Relaxed structures: P6222 NbSi2(10-11) on P63/mmc ScTe(10-10)

3 cells of NbSi2(10-11) on 2 of ScTe(10-10), with [11-2-3] along [1-210]; the film is strained by +1.6% and −0.2% in the plane and −0.2% along its normal. The learned potential PET-MAD placed the film on the substrate, for up to three pairs of terminations. DFT then relaxed up to 6 Å on each side of the interface, with the rest of the substrate held and the rest of the film rigid, and the same atoms of each slab alone.

The interface (36 Nb, 32 Sc, 72 Si and 32 Te atoms), relaxed in r2SCAN+rVV10:
172
Lattice="-8.2443 0 0 -4.1222 -13.7181 0 0 0 43.2" pbc="T T F"
Te -6.186 -3.429 6.705
Te -2.063 -3.429 6.705
Sc -8.248 -5.07 8.056
Sc -4.126 -5.07 8.056
Sc -8.249 -1.787 8.066
Sc -4.126 -1.787 8.066
Te -10.307 -13.523 8.709
Te -6.185 -13.523 8.709
Te -10.309 -7.052 8.712
Te -6.186 -7.052 8.712
Sc -8.249 -12.179 10.255
Sc -4.127 -12.179 10.255
Sc -8.248 -8.396 10.255
Sc -4.126 -8.396 10.255
Te -8.247 -3.433 10.326
Te -4.125 -3.433 10.326
Te -10.31 -10.289 11.196
Te -6.188 -10.289 11.196
Sc -6.185 -5.351 11.199
Sc -2.063 -5.351 11.199
Sc -6.185 -1.507 11.191
Sc -2.062 -1.507 11.191
Te -8.246 -6.836 12.53
Te -4.124 -6.836 12.53
Te -8.246 -0.022 12.528
Te -4.124 -0.022 12.528
Sc -10.305 -12.082 13.64
Sc -6.183 -12.082 13.64
Sc -10.305 -8.495 13.64
Sc -6.183 -8.495 13.64
Te -6.183 -3.429 13.64
Te -2.061 -3.429 13.64
Te -8.244 -10.289 14.83
Te -4.122 -10.289 14.83
Sc -8.244 -5.223 14.83
Sc -4.122 -5.223 14.83
Sc -8.244 -1.636 14.83
Sc -4.122 -1.636 14.83
Te -10.306 -13.68 16.002
Te -6.187 -13.685 15.993
Te -6.184 -6.864 15.979
Te -2.076 -6.909 16.041
Sc -4.134 -12.066 17.238
Sc -8.24 -12.046 17.236
Sc -8.167 -8.52 17.204
Te -8.267 -3.458 17.218
Te -4.175 -3.406 17.201
Sc -4.219 -8.486 17.284
Te -6.17 -10.323 18.343
Sc -6.164 -5.284 18.287
Sc -2.215 -5.218 18.301
Sc -6.222 -1.585 18.287
Sc -2.063 -1.61 18.261
Te -10.32 -10.21 18.376
Te -8.355 -6.701 19.539
Te -4.103 -0.116 19.593
Te -8.279 -0.145 19.688
Te -4.199 -6.775 19.829
Sc -10.311 -12.068 20.601
Sc -10.245 -8.437 21.239
Te -7.941 -10.064 21.449
Sc -6.2 -12.579 21.527
Te -4.168 -10.356 21.786
Sc -6.588 -7.285 21.768
Si -8.871 -12.605 22.693
Si -9.239 -6.556 22.841
Si -1.873 -1.986 22.902
Si -7.248 -5.02 23.368
Si -0.259 -0.229 23.452
Si -5.911 -9.298 23.765
Nb -8.448 -8.872 23.999
Si -3.982 -5.193 24.029
Nb -1.556 -4.322 23.995
Si -5.39 -0.768 23.977
Nb -7.024 -13.566 24.092
Si -10.817 -9.812 24.096
Nb -4.518 -11.531 24.541
Nb -7.322 -2.418 24.473
Nb -5.816 -6.915 24.633
Si -7.04 -11.034 25.057
Nb -2.577 -7.225 25.107
Nb -3.948 -2.684 25.133
Nb -9.495 -11.831 25.156
Si -8.324 -6.387 25.167
Si -1.481 -1.81 25.266
Si -11.322 -13.618 25.552
Si -4.389 -8.997 25.619
Si -5.839 -4.413 25.565
Si -6.978 -8.598 26.243
Si -8.329 -4.018 26.24
Si -5.546 -13.157 26.273
Si -9.428 -9.365 26.35
Si -2.557 -4.796 26.337
Si -3.959 -0.238 26.346
Si -11.264 -11.091 26.922
Si -4.359 -6.488 26.919
Si -5.749 -1.946 26.889
Si -8.088 -11.33 27.413
Nb -5.54 -10.597 27.41
Si -9.464 -6.75 27.419
Nb -6.9 -6.014 27.438
Nb -8.264 -1.45 27.431
Si -2.605 -2.186 27.46
Nb -9.881 -13.155 28.041
Nb -3.003 -8.574 28.035
Nb -4.383 -4.004 28.037
Nb -6.645 -13.432 28.614
Si -4.134 -12.617 28.638
Nb -8.019 -8.86 28.614
Si -5.508 -8.045 28.638
Nb -9.393 -4.287 28.614
Si -6.882 -3.472 28.638
Si -9.875 -10.657 29.141
Si -3.005 -6.085 29.141
Si -4.379 -1.512 29.141
Si -4.102 -10.225 29.744
Si -5.476 -5.652 29.744
Si -6.85 -1.079 29.744
Si -6.58 -10.976 29.815
Si -7.954 -6.403 29.815
Si -1.083 -1.83 29.815
Si -8.409 -12.707 30.42
Si -9.783 -8.135 30.42
Si -2.913 -3.562 30.42
Si -5.246 -12.95 30.922
Nb -10.946 -12.239 30.942
Si -6.62 -8.377 30.922
Nb -4.076 -7.666 30.942
Si -7.994 -3.804 30.922
Nb -5.45 -3.094 30.942
Nb -8.405 -10.216 31.519
Nb -9.779 -5.643 31.519
Nb -2.909 -1.07 31.519
Nb -5.21 -10.499 32.103
Si -10.891 -9.671 32.077
Nb -6.584 -5.926 32.103
Si -4.021 -5.098 32.077
Nb -7.958 -1.353 32.103
Si -5.395 -0.525 32.077
Si -7.028 -12.309 32.669
Si -8.402 -7.736 32.669
Si -1.532 -3.163 32.669
Si -9.497 -11.869 33.222
Si -2.626 -7.297 33.222
Si -4 -2.724 33.222
Si -11.997 -12.617 33.299
Si -5.127 -8.044 33.299
Si -6.501 -3.471 33.299
Si -6.958 -9.784 33.995
Si -8.332 -5.211 33.995
Si -1.462 -0.638 33.995
Si -3.784 -10.027 34.218
Si -5.158 -5.454 34.218
Si -6.532 -0.882 34.218
Nb -9.52 -9.35 34.41
Nb -2.649 -4.778 34.41
Nb -4.023 -0.205 34.41
Nb -5.521 -11.845 35.038
Nb -6.895 -7.272 35.038
Nb -8.269 -2.699 35.038
Nb -10.587 -12.13 35.519
Si -8.087 -11.481 35.492
Nb -3.717 -7.557 35.519
Si -9.461 -6.908 35.492
Nb -5.091 -2.984 35.519
Si -2.59 -2.336 35.492
Si -5.632 -9.374 36.112
Si -7.006 -4.802 36.112
Si -0.136 -0.229 36.112
Si -3.307 -9.956 36.523
Si -4.681 -5.383 36.523
Si -6.055 -0.811 36.523

The strained slab of P6222 NbSi2(10-11) alone (36 Nb and 72 Si atoms), relaxed in r2SCAN+rVV10:
108
Lattice="-8.2443 0 0 -4.1222 -13.7181 0 0 0 26.88" pbc="T T F"
Si -7.522 -11.151 6.628
Si -8.896 -6.578 6.628
Si -2.026 -2.006 6.628
Si -5.829 -9.401 7.161
Si -7.203 -4.829 7.161
Si -0.333 -0.256 7.161
Nb -7.064 -13.472 7.658
Si -10.901 -9.777 7.706
Nb -8.438 -8.899 7.658
Si -4.031 -5.204 7.706
Nb -1.568 -4.326 7.658
Si -5.405 -0.632 7.706
Nb -4.543 -11.504 8.201
Nb -5.917 -6.931 8.201
Nb -7.291 -2.358 8.201
Nb -9.479 -11.797 8.775
Nb -2.609 -7.225 8.775
Nb -3.983 -2.652 8.775
Si -6.999 -10.944 8.93
Si -8.373 -6.372 8.93
Si -1.503 -1.799 8.93
Si -11.343 -13.554 9.251
Si -4.472 -8.982 9.251
Si -5.846 -4.409 9.251
Si -5.608 -13.149 9.893
Si -6.982 -8.576 9.893
Si -8.356 -4.004 9.893
Si -9.463 -9.338 9.993
Si -2.593 -4.766 9.993
Si -3.967 -0.193 9.993
Si -11.275 -11.064 10.544
Si -4.404 -6.492 10.544
Si -5.778 -1.919 10.545
Si -8.132 -11.311 11.12
Nb -5.555 -10.566 11.098
Si -9.506 -6.738 11.12
Nb -6.929 -5.993 11.098
Si -2.636 -2.165 11.12
Nb -8.303 -1.421 11.098
Nb -9.909 -13.132 11.694
Nb -3.038 -8.559 11.694
Nb -4.412 -3.986 11.694
Nb -6.678 -13.412 12.277
Si -4.167 -12.597 12.301
Nb -8.052 -8.839 12.277
Si -5.541 -8.025 12.301
Nb -9.426 -4.267 12.277
Si -6.915 -3.452 12.301
Si -9.908 -10.637 12.805
Si -3.038 -6.064 12.805
Si -4.412 -1.492 12.805
Si -4.135 -10.205 13.407
Si -5.509 -5.632 13.407
Si -6.883 -1.059 13.407
Si -6.613 -10.956 13.478
Si -7.987 -6.383 13.478
Si -1.117 -1.81 13.478
Si -8.442 -12.687 14.083
Si -9.816 -8.115 14.083
Si -2.946 -3.542 14.083
Si -5.279 -12.93 14.585
Nb -10.979 -12.219 14.606
Si -6.653 -8.357 14.585
Nb -4.109 -7.646 14.606
Si -8.027 -3.784 14.585
Nb -5.483 -3.074 14.606
Nb -8.438 -10.196 15.182
Nb -9.812 -5.623 15.182
Nb -2.942 -1.05 15.182
Si -10.924 -9.65 15.74
Si -4.054 -5.078 15.74
Si -5.428 -0.505 15.74
Nb -5.244 -10.478 15.766
Nb -6.618 -5.906 15.766
Nb -7.992 -1.333 15.766
Si -7.061 -12.289 16.332
Si -8.435 -7.716 16.332
Si -1.565 -3.143 16.332
Si -9.53 -11.849 16.885
Si -2.659 -7.277 16.885
Si -4.033 -2.704 16.885
Si -3.786 -12.597 16.962
Si -5.16 -8.024 16.962
Si -6.534 -3.451 16.962
Si -6.991 -9.764 17.658
Si -8.365 -5.191 17.658
Si -1.495 -0.618 17.658
Si -3.817 -10.007 17.881
Si -5.191 -5.434 17.881
Si -6.565 -0.862 17.881
Nb -9.553 -9.33 18.073
Nb -2.682 -4.757 18.073
Nb -4.056 -0.185 18.073
Nb -5.554 -11.824 18.701
Nb -6.928 -7.252 18.701
Nb -8.302 -2.679 18.701
Nb -10.62 -12.109 19.182
Si -8.12 -11.461 19.155
Nb -3.75 -7.537 19.182
Si -9.494 -6.888 19.155
Nb -5.124 -2.964 19.182
Si -2.623 -2.315 19.155
Si -5.665 -9.354 19.776
Si -7.04 -4.782 19.776
Si -0.169 -0.209 19.776
Si -3.34 -9.936 20.186
Si -4.714 -5.363 20.186
Si -6.088 -0.79 20.186

The interface (36 Nb, 32 Sc, 72 Si and 32 Te atoms), relaxed in r2SCAN+rVV10:
172
Lattice="-8.2443 0 0 -4.1222 -13.7181 0 0 0 43.2" pbc="T T F"
Te -6.186 -3.429 6.866
Te -2.063 -3.429 6.866
Sc -8.248 -5.07 8.217
Sc -4.126 -5.07 8.217
Sc -8.249 -1.787 8.227
Sc -4.126 -1.787 8.227
Te -10.307 -13.523 8.87
Te -6.185 -13.523 8.87
Te -10.309 -7.052 8.873
Te -6.186 -7.052 8.873
Sc -8.249 -12.179 10.416
Sc -4.127 -12.179 10.416
Sc -8.248 -8.396 10.416
Sc -4.126 -8.396 10.416
Te -8.247 -3.433 10.487
Te -4.125 -3.433 10.487
Te -10.31 -10.289 11.357
Te -6.188 -10.289 11.357
Sc -6.185 -5.351 11.36
Sc -2.063 -5.351 11.36
Sc -6.185 -1.507 11.352
Sc -2.062 -1.507 11.352
Te -8.246 -6.836 12.691
Te -4.124 -6.836 12.691
Te -8.246 -0.022 12.689
Te -4.124 -0.022 12.689
Sc -10.305 -12.082 13.801
Sc -6.183 -12.082 13.801
Sc -10.305 -8.495 13.801
Sc -6.183 -8.495 13.801
Te -6.183 -3.429 13.801
Te -2.061 -3.429 13.801
Te -8.244 -10.289 14.991
Te -4.122 -10.289 14.991
Sc -8.244 -5.223 14.991
Sc -4.122 -5.223 14.991
Sc -8.244 -1.636 14.991
Sc -4.122 -1.636 14.991
Te -6.185 -13.702 16.122
Te -10.3 -13.706 16.156
Te -10.319 -6.924 16.184
Te -6.176 -6.921 16.172
Sc -8.225 -12.099 17.345
Sc -4.14 -12.15 17.371
Te -8.242 -3.48 17.368
Te -4.119 -3.431 17.4
Sc -8.236 -8.479 17.502
Sc -4.138 -8.399 17.647
Sc -1.941 -1.593 18.385
Te -10.34 -10.356 18.466
Te -6.161 -10.302 18.492
Sc -6.216 -5.324 18.461
Sc -2.077 -5.332 18.493
Sc -6.261 -1.608 18.451
Te -4.044 -0.224 19.66
Te -8.253 -0.111 19.898
Te -8.256 -6.704 19.951
Te -4.178 -6.48 20.037
Sc -10.539 -8.489 20.683
Sc -6.036 -8.498 20.801
Sc -10.071 -12.229 20.908
Te -8.239 -10.17 21.485
Sc -6.522 -12.585 21.759
Te -4.202 -10.67 21.857
Si -8.747 -13.44 23.054
Si -3.03 -4.217 23.076
Si -9.998 -8.745 23.297
Nb -11.212 -12.9 23.628
Nb -4.269 -8.351 23.568
Si -8.062 -4.588 23.609
Nb -5.625 -3.751 23.598
Si -1.19 -0.214 23.681
Si -6.672 -9.128 23.754
Nb -8.559 -10.952 24.186
Nb -9.935 -6.326 24.169
Nb -3.124 -1.792 24.165
Si -4.234 -5.804 24.506
Si -5.638 -1.256 24.612
Nb -5.288 -11.226 24.674
Si -11.063 -10.418 24.727
Nb -6.7 -6.625 24.718
Nb -8.062 -2.118 24.759
Si -1.712 -3.84 25.138
Si -7.174 -12.994 25.156
Si -8.522 -8.396 25.183
Si -9.677 -12.622 25.822
Si -2.798 -7.986 25.826
Si -4.192 -3.467 25.821
Si -12.149 -13.371 25.94
Si -5.238 -8.765 25.925
Si -6.633 -4.214 25.918
Si -7.075 -10.505 26.481
Si -8.456 -5.906 26.491
Si -1.595 -1.358 26.49
Si -3.921 -10.748 27.008
Nb -9.613 -10.009 26.983
Si -5.296 -6.162 26.962
Nb -2.749 -5.449 26.977
Si -6.665 -1.598 26.998
Nb -4.125 -0.884 26.973
Nb -5.72 -12.565 27.609
Nb -7.084 -7.987 27.601
Nb -8.468 -3.416 27.606
Nb -10.729 -12.851 28.201
Si -8.224 -12.035 28.197
Nb -3.859 -8.268 28.185
Si -9.594 -7.46 28.201
Nb -5.232 -3.702 28.195
Si -2.726 -2.895 28.205
Si -5.717 -10.075 28.706
Si -7.091 -5.502 28.706
Si -8.465 -0.929 28.706
Si -8.188 -9.642 29.309
Si -9.562 -5.069 29.309
Si -2.692 -0.497 29.309
Si -10.666 -10.393 29.379
Si -3.796 -5.82 29.379
Si -5.17 -1.248 29.379
Si -4.251 -12.125 29.984
Si -5.625 -7.552 29.984
Si -6.999 -2.979 29.984
Si -9.332 -12.367 30.486
Nb -6.788 -11.656 30.507
Si -2.462 -7.794 30.486
Nb -8.162 -7.084 30.507
Si -3.836 -3.222 30.486
Nb -1.292 -2.511 30.507
Nb -4.249 -9.635 31.092
Nb -5.623 -5.062 31.092
Nb -6.998 -0.489 31.092
Si -5.386 -13.667 31.659
Nb -9.282 -9.921 31.675
Si -6.76 -9.095 31.659
Nb -2.412 -5.349 31.675
Si -8.134 -4.522 31.659
Nb -3.786 -0.776 31.675
Si -11.11 -11.698 32.213
Si -4.24 -7.125 32.213
Si -5.614 -2.552 32.213
Si -5.36 -11.303 32.775
Si -6.734 -6.73 32.775
Si -8.108 -2.158 32.775
Si -7.82 -12.035 32.897
Si -9.194 -7.463 32.897
Si -2.323 -2.89 32.897
Si -10.976 -9.168 33.532
Si -4.106 -4.595 33.532
Si -5.48 -0.022 33.532
Nb -12.211 -13.319 33.899
Si -7.837 -9.501 33.949
Nb -5.34 -8.746 33.899
Si -9.211 -4.928 33.949
Nb -6.714 -4.173 33.899
Si -2.341 -0.355 33.949
Nb -9.665 -11.305 34.645
Nb -2.795 -6.733 34.645
Nb -4.169 -2.16 34.645
Si -3.952 -10.7 34.913
Si -5.326 -6.127 34.913
Si -6.7 -1.554 34.913
Nb -6.36 -11.566 35.144
Nb -7.734 -6.993 35.144
Nb -0.864 -2.421 35.144
Si -8.063 -13.418 35.696
Si -9.437 -8.846 35.696
Si -2.567 -4.273 35.696
Si -6.731 -9.187 36.259
Si -8.105 -4.614 36.259
Si -1.234 -0.042 36.259
Si -11.637 -12.368 36.371
Si -4.767 -7.796 36.371
Si -6.141 -3.223 36.371

The strained slab of P6222 NbSi2(10-11) alone (36 Nb and 72 Si atoms), relaxed in r2SCAN+rVV10:
108
Lattice="-8.2443 0 0 -4.1222 -13.7181 0 0 0 26.88" pbc="T T F"
Si -8.561 -13.428 6.835
Si -9.935 -8.856 6.835
Si -3.062 -4.28 6.835
Nb -11.128 -12.961 7.31
Si -6.696 -9.228 7.346
Nb -4.258 -8.391 7.309
Si -8.069 -4.654 7.346
Nb -5.632 -3.814 7.309
Si -1.199 -0.082 7.346
Nb -8.58 -10.967 7.884
Nb -9.954 -6.394 7.884
Nb -3.084 -1.822 7.883
Si -11.111 -10.443 8.263
Si -4.242 -5.87 8.254
Si -5.615 -1.296 8.263
Nb -5.321 -11.263 8.432
Nb -6.696 -6.69 8.431
Nb -8.069 -2.118 8.432
Si -7.19 -13.023 8.845
Si -8.564 -8.45 8.845
Si -1.693 -3.878 8.847
Si -9.678 -12.64 9.517
Si -2.808 -8.067 9.516
Si -4.182 -3.495 9.517
Si -12.132 -13.381 9.627
Si -5.262 -8.808 9.626
Si -6.636 -4.235 9.626
Si -7.089 -10.523 10.184
Si -8.463 -5.951 10.184
Si -1.593 -1.378 10.183
Si -3.927 -10.762 10.677
Nb -9.624 -10.055 10.676
Si -5.301 -6.19 10.676
Nb -2.753 -5.482 10.677
Si -6.676 -1.617 10.677
Nb -4.128 -0.91 10.676
Nb -5.724 -12.588 11.309
Nb -7.098 -8.015 11.309
Nb -8.472 -3.442 11.309
Nb -10.735 -12.873 11.896
Si -8.229 -12.068 11.899
Nb -3.864 -8.3 11.896
Si -9.603 -7.495 11.898
Nb -5.238 -3.727 11.896
Si -2.732 -2.922 11.899
Si -5.723 -10.1 12.406
Si -7.097 -5.528 12.406
Si -8.471 -0.955 12.406
Si -8.195 -9.668 13.009
Si -9.569 -5.095 13.009
Si -2.699 -0.523 13.009
Si -10.672 -10.419 13.079
Si -3.802 -5.846 13.079
Si -5.176 -1.273 13.079
Si -4.257 -12.151 13.684
Si -5.631 -7.578 13.684
Si -7.005 -3.005 13.684
Si -9.339 -12.393 14.187
Nb -6.795 -11.682 14.207
Si -2.468 -7.82 14.187
Nb -8.169 -7.109 14.207
Si -3.842 -3.248 14.187
Nb -1.298 -2.537 14.207
Nb -4.256 -9.66 14.793
Nb -5.63 -5.088 14.793
Nb -7.004 -0.515 14.793
Si -5.393 -13.693 15.36
Nb -9.288 -9.947 15.376
Si -6.767 -9.12 15.36
Nb -2.418 -5.375 15.376
Si -8.141 -4.548 15.36
Nb -3.792 -0.802 15.376
Si -11.116 -11.723 15.913
Si -4.246 -7.151 15.913
Si -5.62 -2.578 15.913
Si -5.366 -11.329 16.475
Si -6.74 -6.756 16.475
Si -8.114 -2.183 16.475
Si -7.826 -12.061 16.597
Si -9.2 -7.488 16.597
Si -2.33 -2.916 16.597
Si -10.982 -9.194 17.232
Si -4.112 -4.621 17.232
Si -5.486 -0.048 17.232
Nb -12.217 -13.344 17.6
Si -7.843 -9.527 17.649
Nb -5.347 -8.772 17.6
Si -9.217 -4.954 17.649
Nb -6.721 -4.199 17.6
Si -2.347 -0.381 17.649
Nb -9.672 -11.331 18.345
Nb -2.801 -6.758 18.345
Nb -4.175 -2.186 18.345
Si -3.959 -10.726 18.613
Si -5.333 -6.153 18.613
Si -6.707 -1.58 18.613
Nb -6.367 -11.592 18.845
Nb -7.741 -7.019 18.845
Nb -0.871 -2.447 18.845
Si -8.069 -13.444 19.396
Si -9.443 -8.871 19.396
Si -2.573 -4.299 19.396
Si -6.737 -9.213 19.959
Si -8.111 -4.64 19.959
Si -1.241 -0.068 19.959
Si -11.644 -12.394 20.072
Si -4.774 -7.822 20.072
Si -6.148 -3.249 20.072

The interface (36 Nb, 32 Sc, 72 Si and 32 Te atoms), relaxed in r2SCAN+rVV10:
172
Lattice="-8.2443 0 0 -4.1222 -13.7181 0 0 0 43.2" pbc="T T F"
Te -6.186 -3.429 6.861
Te -2.063 -3.429 6.861
Sc -8.248 -5.07 8.212
Sc -4.126 -5.07 8.212
Sc -8.249 -1.787 8.222
Sc -4.126 -1.787 8.222
Te -10.307 -13.523 8.865
Te -6.185 -13.523 8.865
Te -10.309 -7.052 8.868
Te -6.186 -7.052 8.868
Sc -8.249 -12.179 10.411
Sc -4.127 -12.179 10.411
Sc -8.248 -8.396 10.411
Sc -4.126 -8.396 10.411
Te -8.247 -3.433 10.482
Te -4.125 -3.433 10.482
Sc -6.185 -1.507 11.348
Sc -2.062 -1.507 11.348
Te -10.31 -10.289 11.352
Te -6.188 -10.289 11.352
Sc -6.185 -5.351 11.355
Sc -2.063 -5.351 11.355
Te -8.246 -6.836 12.686
Te -4.124 -6.836 12.686
Te -8.246 -0.022 12.684
Te -4.124 -0.022 12.684
Sc -10.305 -12.082 13.797
Sc -6.183 -12.082 13.797
Sc -10.305 -8.495 13.797
Sc -6.183 -8.495 13.797
Te -6.183 -3.429 13.797
Te -2.061 -3.429 13.797
Te -8.244 -10.289 14.987
Te -4.122 -10.289 14.987
Sc -8.244 -5.223 14.987
Sc -4.122 -5.223 14.987
Sc -8.244 -1.636 14.987
Sc -4.122 -1.636 14.987
Te -10.311 -13.673 16.129
Te -2.068 -6.875 16.131
Te -6.194 -13.675 16.18
Te -6.184 -6.9 16.183
Sc -8.299 -12.076 17.444
Sc -4.099 -12.064 17.429
Sc -8.31 -8.507 17.378
Sc -4.066 -8.493 17.411
Te -8.273 -3.455 17.356
Te -4.145 -3.444 17.366
Sc -2.078 -5.273 18.42
Sc -6.257 -1.615 18.351
Te -6.19 -10.257 18.483
Sc -6.206 -5.276 18.484
Sc -2.065 -1.613 18.469
Te -10.31 -10.273 18.566
Te -8.304 -6.768 19.789
Te -4.25 -0.232 19.798
Te -8.217 -0.118 19.76
Te -4.08 -6.73 19.882
Sc -6.339 -12.199 20.744
Sc -6.148 -8.484 20.966
Te -4.065 -10.48 21.778
Te -8.216 -10.219 21.765
Sc -10.369 -8.139 21.812
Sc -9.914 -12.643 22.147
Si -5.051 -13.219 22.859
Si -1.624 -3.539 23.033
Si -7.384 -13.115 23.216
Si -8.049 -7.32 23.225
Si -7.43 -2.92 23.198
Si -5.667 -7.295 23.291
Si -3.516 -5.54 23.81
Si -5.026 -1.023 23.814
Si -10.439 -10.124 24.031
Si -8.837 -5.363 24.116
Si -1.757 -1.27 24.32
Si -7.197 -10.38 24.385
Nb -4.748 -9.514 24.405
Nb -6.149 -5.03 24.362
Nb -7.496 -0.492 24.419
Nb -10.341 -7.586 24.839
Nb -3.572 -3.063 24.878
Nb -9.097 -12.191 25.022
Nb -5.88 -12.452 25.466
Si -11.64 -11.68 25.474
Si -6.079 -2.543 25.474
Nb -7.103 -7.922 25.565
Si -4.615 -7.053 25.553
Nb -8.602 -3.288 25.577
Si -9.006 -9.648 25.996
Si -2.181 -5.112 26.006
Si -3.574 -0.574 25.958
Si -3.278 -9.219 26.616
Si -4.667 -4.671 26.62
Si -5.754 -10.028 26.735
Si -7.151 -5.441 26.68
Si -0.29 -0.851 26.718
Si -6.042 -0.133 26.65
Si -7.599 -11.731 27.314
Si -8.94 -7.146 27.276
Si -2.112 -2.566 27.311
Si -4.418 -11.973 27.811
Nb -10.123 -11.245 27.806
Si -5.786 -7.385 27.842
Nb -3.227 -6.668 27.831
Si -7.17 -2.819 27.821
Nb -4.624 -2.118 27.819
Nb -7.583 -9.228 28.431
Nb -8.951 -4.652 28.42
Nb -2.087 -0.073 28.426
Si -8.715 -13.265 29.029
Nb -4.356 -9.507 29.005
Si -10.089 -8.692 29.029
Nb -5.731 -4.934 29.005
Si -3.219 -4.119 29.029
Nb -7.105 -0.361 29.005
Si -6.212 -11.305 29.533
Si -7.586 -6.732 29.533
Si -0.716 -2.159 29.533
Si -8.684 -10.872 30.135
Si -10.058 -6.299 30.135
Si -3.188 -1.727 30.135
Si -11.161 -11.623 30.206
Si -4.291 -7.05 30.206
Si -5.665 -2.477 30.206
Si -4.746 -13.355 30.811
Si -6.12 -8.782 30.811
Si -7.494 -4.21 30.811
Si -9.821 -13.599 31.299
Nb -7.286 -12.885 31.303
Si -2.95 -9.027 31.299
Nb -8.66 -8.312 31.303
Si -4.324 -4.454 31.299
Nb -1.79 -3.739 31.303
Nb -4.744 -10.857 31.891
Nb -6.118 -6.285 31.891
Nb -7.492 -1.712 31.891
Nb -9.774 -11.15 32.497
Si -7.256 -10.326 32.515
Nb -2.904 -6.578 32.497
Si -8.63 -5.754 32.515
Nb -4.278 -2.005 32.497
Si -1.76 -1.181 32.515
Si -11.595 -12.945 33.025
Si -4.724 -8.372 33.025
Si -6.098 -3.799 33.025
Si -5.821 -12.504 33.584
Si -7.195 -7.931 33.584
Si -8.569 -3.358 33.584
Si -8.302 -13.268 33.664
Si -9.676 -8.695 33.664
Si -2.806 -4.122 33.664
Si -3.269 -10.422 34.391
Si -4.643 -5.849 34.391
Si -6.017 -1.276 34.391
Nb -5.819 -9.974 34.764
Nb -7.193 -5.401 34.764
Nb -0.323 -0.829 34.764
Si -8.295 -10.677 34.917
Si -9.669 -6.104 34.917
Si -2.799 -1.531 34.917
Nb -10.117 -12.493 35.358
Nb -3.246 -7.92 35.358
Nb -4.62 -3.347 35.358
Nb -6.902 -12.752 35.84
Nb -8.276 -8.179 35.84
Nb -1.406 -3.607 35.84
Si -4.413 -12.11 35.871
Si -5.787 -7.538 35.871
Si -7.161 -2.965 35.871
Si -10.084 -9.973 36.386
Si -3.213 -5.401 36.386
Si -4.587 -0.828 36.386

The strained slab of P6222 NbSi2(10-11) alone (36 Nb and 72 Si atoms), relaxed in r2SCAN+rVV10:
108
Lattice="-8.2443 0 0 -4.1222 -13.7181 0 0 0 26.88" pbc="T T F"
Si -6.783 -11.968 6.732
Si -8.156 -7.393 6.732
Si -1.286 -2.821 6.732
Si -4.419 -12.057 6.875
Si -5.792 -7.484 6.875
Si -7.166 -2.911 6.875
Si -10.53 -10.209 7.522
Si -3.66 -5.636 7.522
Si -5.034 -1.063 7.522
Nb -4.802 -9.678 8.021
Nb -6.176 -5.106 8.021
Nb -7.55 -0.533 8.021
Si -7.288 -10.279 8.202
Si -8.662 -5.706 8.202
Si -1.792 -1.133 8.202
Nb -9.047 -12.192 8.539
Nb -10.421 -7.619 8.539
Nb -3.551 -3.046 8.539
Si -11.569 -11.716 9.166
Si -4.699 -7.143 9.167
Si -6.073 -2.571 9.167
Nb -5.831 -12.474 9.262
Nb -7.205 -7.901 9.262
Nb -8.579 -3.328 9.262
Si -9.119 -9.687 9.65
Si -2.249 -5.114 9.651
Si -3.623 -0.541 9.651
Si -3.321 -9.276 10.262
Si -4.696 -4.703 10.262
Si -6.07 -0.131 10.262
Si -5.779 -10.037 10.401
Si -7.153 -5.464 10.401
Si -0.282 -0.892 10.401
Si -7.623 -11.738 10.963
Si -8.997 -7.165 10.963
Si -2.127 -2.592 10.963
Si -4.438 -11.983 11.497
Nb -10.141 -11.268 11.488
Si -5.812 -7.411 11.497
Nb -3.271 -6.695 11.488
Si -7.186 -2.838 11.497
Nb -4.645 -2.123 11.488
Nb -7.609 -9.241 12.098
Nb -8.983 -4.668 12.098
Nb -2.113 -0.095 12.098
Si -8.735 -13.279 12.701
Nb -4.376 -9.521 12.678
Si -10.109 -8.706 12.701
Nb -5.75 -4.948 12.678
Si -3.239 -4.133 12.701
Nb -7.124 -0.375 12.678
Si -6.232 -11.319 13.205
Si -7.606 -6.746 13.205
Si -0.736 -2.173 13.205
Si -8.704 -10.886 13.808
Si -10.078 -6.313 13.808
Si -3.207 -1.741 13.808
Si -11.181 -11.637 13.878
Si -4.311 -7.064 13.878
Si -5.685 -2.491 13.878
Si -4.766 -13.369 14.483
Si -6.14 -8.796 14.483
Si -7.514 -4.223 14.483
Si -9.84 -13.613 14.972
Nb -7.305 -12.898 14.975
Si -2.97 -9.04 14.972
Nb -8.68 -8.326 14.975
Si -4.344 -4.468 14.972
Nb -1.809 -3.753 14.975
Nb -4.764 -10.871 15.564
Nb -6.138 -6.298 15.564
Nb -7.512 -1.726 15.564
Nb -9.794 -11.164 16.17
Si -7.275 -10.34 16.188
Nb -2.924 -6.591 16.17
Si -8.649 -5.768 16.188
Nb -4.298 -2.019 16.17
Si -1.779 -1.195 16.188
Si -11.614 -12.958 16.697
Si -4.744 -8.386 16.697
Si -6.118 -3.813 16.697
Si -8.322 -13.282 17.337
Si -5.841 -12.518 17.257
Si -9.695 -8.709 17.337
Si -7.215 -7.945 17.257
Si -2.825 -4.136 17.337
Si -8.589 -3.372 17.257
Si -3.288 -10.435 18.064
Si -4.662 -5.863 18.064
Si -6.036 -1.29 18.064
Nb -5.839 -9.988 18.436
Nb -7.213 -5.415 18.436
Nb -0.342 -0.843 18.436
Si -8.315 -10.691 18.589
Si -9.689 -6.118 18.589
Si -2.818 -1.545 18.589
Nb -10.136 -12.507 19.031
Nb -3.266 -7.934 19.031
Nb -4.64 -3.361 19.031
Nb -6.921 -12.766 19.513
Si -4.432 -12.124 19.544
Nb -8.296 -8.193 19.513
Si -5.806 -7.552 19.544
Nb -1.425 -3.621 19.513
Si -7.18 -2.979 19.544
Si -10.103 -9.987 20.058
Si -3.233 -5.415 20.058
Si -4.607 -0.842 20.058
